Relaxed surfaces of LiSm2Ni2 (P4/mbm)

Miller indices refer to the conventional cell with roughly a = 7.4 Å, c = 3.7 Å. A slab's termination, or an adsorbate's site, needn't be the most stable one. Unless it was free, the lattice is the bulk crystal's, which may come from another functional.

A (110) slab (4 Li, 8 Ni and 8 Sm atoms), relaxed in RPBE:
20
Lattice="3.8313 0 0 0 10.6388 0 0 0 26.0988" pbc="T T F"
Li 0 10.345 7.846
Sm 1.916 2.698 8.612
Ni 0 8.18 9.333
Ni 0 1.394 10.081
Sm 1.916 6.198 10.24
Ni 0 3.918 10.318
Sm 1.916 9.851 10.523
Ni 0 7.912 11.727
Sm 1.916 2.658 12.161
Li 0 5.362 12.879
Li 0 0.043 13.22
Sm 1.916 7.977 13.938
Ni 0 2.593 14.372
Sm 1.916 4.532 15.576
Ni 0 9.238 15.781
Sm 1.916 0.879 15.859
Ni 0 6.714 16.018
Ni 0 2.861 16.766
Sm 1.916 8.018 17.486
Li 0 5.025 18.253

A (110) slab with N added as an adsorbate (8 Li, 1 N, 16 Ni and 16 Sm atoms), relaxed in RPBE with the first 26 atoms held:
41
Lattice="7.6627 0 0 0 10.6388 0 0 0 26.0988" pbc="T T F"
Li 0 10.345 6.596
Li 3.831 10.345 6.596
Sm 1.916 2.698 7.362
Sm 5.747 2.698 7.362
Ni 0 8.18 8.083
Ni 3.831 8.18 8.083
Ni 0 1.394 8.831
Ni 3.831 1.394 8.831
Sm 1.916 6.198 8.99
Sm 5.747 6.198 8.99
Ni 0 3.918 9.068
Ni 3.831 3.918 9.068
Sm 1.916 9.851 9.273
Sm 5.747 9.851 9.273
Ni 0 7.912 10.477
Ni 3.831 7.912 10.477
Sm 1.916 2.658 10.911
Sm 5.747 2.658 10.911
Li 0 5.362 11.629
Li 3.831 5.362 11.629
Li 0 0.043 11.97
Li 3.831 0.043 11.97
Sm 1.916 7.977 12.688
Sm 5.747 7.977 12.688
Ni 0 2.593 13.122
Ni 3.831 2.593 13.122
Sm 1.918 4.552 14.275
Sm 5.745 4.552 14.275
Ni 0 9.323 14.414
Ni 3.831 9.235 14.476
Sm 1.906 0.894 14.603
Sm 5.756 0.894 14.603
Ni 0 6.66 14.664
Ni 3.831 6.791 14.772
Ni 0 2.887 15.498
Ni 3.831 2.887 15.505
Sm 1.842 8.045 16.407
Sm 5.821 8.045 16.407
N 0 6.883 16.666
Li 0 5.022 17.042
Li 3.831 5.054 16.962

A (110) slab with N added as an adsorbate (8 Li, 1 N, 16 Ni and 16 Sm atoms), relaxed in RPBE with the first 26 atoms held:
41
Lattice="7.6627 0 0 0 10.6388 0 0 0 26.0988" pbc="T T F"
Li 0 10.345 6.596
Li 3.831 10.345 6.596
Sm 1.916 2.698 7.362
Sm 5.747 2.698 7.362
Ni 0 8.18 8.083
Ni 3.831 8.18 8.083
Ni 0 1.394 8.831
Ni 3.831 1.394 8.831
Sm 1.916 6.198 8.99
Sm 5.747 6.198 8.99
Ni 0 3.918 9.068
Ni 3.831 3.918 9.068
Sm 1.916 9.851 9.273
Sm 5.747 9.851 9.273
Ni 0 7.912 10.477
Ni 3.831 7.912 10.477
Sm 1.916 2.658 10.911
Sm 5.747 2.658 10.911
Li 0 5.362 11.629
Li 3.831 5.362 11.629
Li 0 0.043 11.97
Li 3.831 0.043 11.97
Sm 1.916 7.977 12.688
Sm 5.747 7.977 12.688
Ni 0 2.593 13.122
Ni 3.831 2.593 13.122
Ni 0 9.311 14.14
Sm 1.947 4.595 14.293
Sm 5.716 4.595 14.293
Ni 3.831 9.316 14.586
Ni 0 6.781 14.656
Sm 1.779 0.906 14.835
Sm 5.883 0.906 14.835
Ni 3.831 6.872 14.781
Ni 3.831 2.942 15.509
Ni 0 3.091 15.506
N 0 10.035 15.944
Sm 1.728 8.356 16.258
Sm 5.935 8.356 16.258
Li 0 5.293 16.947
Li 3.831 5.191 16.972

A (110) slab with N added as an adsorbate (8 Li, 1 N, 16 Ni and 16 Sm atoms), relaxed in RPBE with the first 26 atoms held:
41
Lattice="7.6627 0 0 0 10.6388 0 0 0 26.0988" pbc="T T F"
Li 0 10.345 6.596
Li 3.831 10.345 6.596
Sm 1.916 2.698 7.362
Sm 5.747 2.698 7.362
Ni 0 8.18 8.083
Ni 3.831 8.18 8.083
Ni 0 1.394 8.831
Ni 3.831 1.394 8.831
Sm 1.916 6.198 8.99
Sm 5.747 6.198 8.99
Ni 0 3.918 9.068
Ni 3.831 3.918 9.068
Sm 1.916 9.851 9.273
Sm 5.747 9.851 9.273
Ni 0 7.912 10.477
Ni 3.831 7.912 10.477
Sm 1.916 2.658 10.911
Sm 5.747 2.658 10.911
Li 0 5.362 11.629
Li 3.831 5.362 11.629
Li 0 0.043 11.97
Li 3.831 0.043 11.97
Sm 1.916 7.977 12.688
Sm 5.747 7.977 12.688
Ni 0 2.593 13.122
Ni 3.831 2.593 13.122
Sm 5.747 4.461 14.345
Sm 5.747 0.778 14.522
Ni 3.974 6.757 14.452
Ni 7.52 6.757 14.451
Sm 1.916 4.539 14.637
Ni 0.011 9.18 14.562
Ni 3.82 9.18 14.562
Sm 1.915 0.833 14.681
Ni 4.003 2.658 15.524
Ni 7.491 2.657 15.524
Sm 5.747 7.985 16.216
Sm 1.915 7.669 16.396
N 1.916 5.539 16.688
Li 0.212 4.791 17.199
Li 3.618 4.792 17.199
